Relaxed point defects in Cs2Cu2SnS4 (Fddd)

Each is one defect in a periodic cell, named by the atoms that it adds and removes. Nearby atoms may have rearranged, and its site needn't be the most stable one. Unless it was free, the lattice is the bulk crystal's, which may come from another functional.

Sn in place of one Cu atom (Cs12Cu11S24Sn7, charge +1), loosely relaxed in r2SCAN:
54
Lattice="-8.9365 7.24 0 -8.9365 -7.24 0 0 7.24 12.4662" pbc="T T T"
Sn -8.699 1.735 0.43
Cs -12.716 -1.849 1.404
S -6.649 2.849 1.443
Cs -9.675 5.51 1.368
Cs -6.6 -1.956 1.536
S -3.778 0.293 1.626
S -12.3 2.972 1.631
S -9.533 -4.063 1.694
S -15.719 0.383 1.748
Cu -2.198 1.747 1.724
Cu -14.019 1.696 1.789
S -9.669 0.003 2.032
Sn -5.25 1.611 3.018
Sn -17.092 1.808 3.138
Sn -11.027 1.654 3.207
Cu -2.312 1.83 4.41
S -3.997 3.172 4.369
S -6.51 0.194 4.497
Cu -8.081 1.643 4.516
Cu -14.064 1.786 4.521
S -9.603 3.145 4.469
S -15.676 3.195 4.533
S -9.581 7.723 4.581
S -12.457 0.374 4.66
Cs -9.698 -2.003 4.89
Cs -12.504 5.373 4.855
Cs -6.701 5.509 4.918
Cs -5.391 1.838 7.472
Cs -11.064 1.923 7.603
Cs -8.226 9.178 7.602
S -8.334 -0.4 7.821
S -13.998 4.064 7.937
S -2.26 4.114 7.893
Cu -15.64 5.45 7.938
S -11.379 6.963 7.928
Cu -3.827 5.564 8.03
S -5.4 7.015 8.008
S -8.111 4.212 8.062
Cu -9.721 5.617 8.072
Sn -0.807 5.501 9.251
Sn -12.698 5.516 9.359
Sn -6.72 5.607 9.444
Cu -15.728 5.429 10.651
S -2.076 6.918 10.733
Cs -11.639 9.248 10.726
S -8.416 11.28 10.65
S -11.238 4.204 10.787
Cu -3.751 5.578 10.784
Cu -9.708 5.703 10.812
S -14.133 6.848 10.783
S -5.41 4.225 10.9
S -8.112 7.141 10.888
Cs -4.912 9.11 10.951
Cs -8.18 1.851 11.1

Sn in place of one Cu atom (Cs12Cu11S24Sn7, charge +2, atomic moments summing to 0.7 μB), relaxed in r2SCAN:
54
Lattice="-8.9365 7.24 0 -8.9365 -7.24 0 0 7.24 12.4662" pbc="T T T"
Cs -6.632 -1.982 1.194
Cs -12.607 -1.788 1.189
Cs -9.691 5.612 1.166
S -9.582 -4.072 1.62
S -15.667 0.463 1.599
Cu -2.262 1.763 1.725
S -3.909 0.388 1.759
Cu -14.05 1.859 1.752
S -12.376 3.199 1.792
S -6.309 3.423 1.856
S -9.909 0.193 1.954
Sn -8.22 1.941 2.829
Sn -17.089 1.806 3.019
Sn -4.9 1.986 3.234
Sn -11.429 1.59 3.285
S -15.75 3.244 4.436
S -9.487 7.582 4.412
S -6.736 0.85 4.547
Cu -2.076 1.83 4.548
Cu -14.23 1.749 4.582
S -12.709 0.244 4.748
S -9.742 2.829 4.686
S -3.628 3.293 4.741
Cs -9.568 -1.851 4.821
Cs -12.631 5.433 4.78
Cs -6.749 5.433 4.817
Cu -8.262 1.781 6.253
Cs -8.225 9.051 7.554
Cs -11.557 1.796 7.74
Cs -4.878 1.814 7.722
S -8.31 -0.064 7.757
S -8.086 3.699 7.754
S -14.17 4.178 7.781
S -2.037 4.153 7.773
Cu -9.648 5.181 7.811
Cu -3.759 5.425 7.751
Cu -15.676 5.703 7.812
S -11.175 6.693 7.807
S -5.468 6.722 7.808
Sn -6.741 5.227 9.201
Sn -12.682 5.428 9.233
Sn -0.771 5.642 9.173
Cu -3.745 5.412 10.469
S -11.44 3.91 10.648
S -5.283 3.919 10.621
Cu -9.78 5.259 10.567
Cu -15.603 5.617 10.554
S -8.125 6.603 10.635
S -2.22 6.923 10.619
S -8.314 11.499 10.585
S -13.927 6.943 10.651
Cs -8.212 1.817 11.008
Cs -5.405 9.04 11.057
Cs -11.029 9.059 11.08
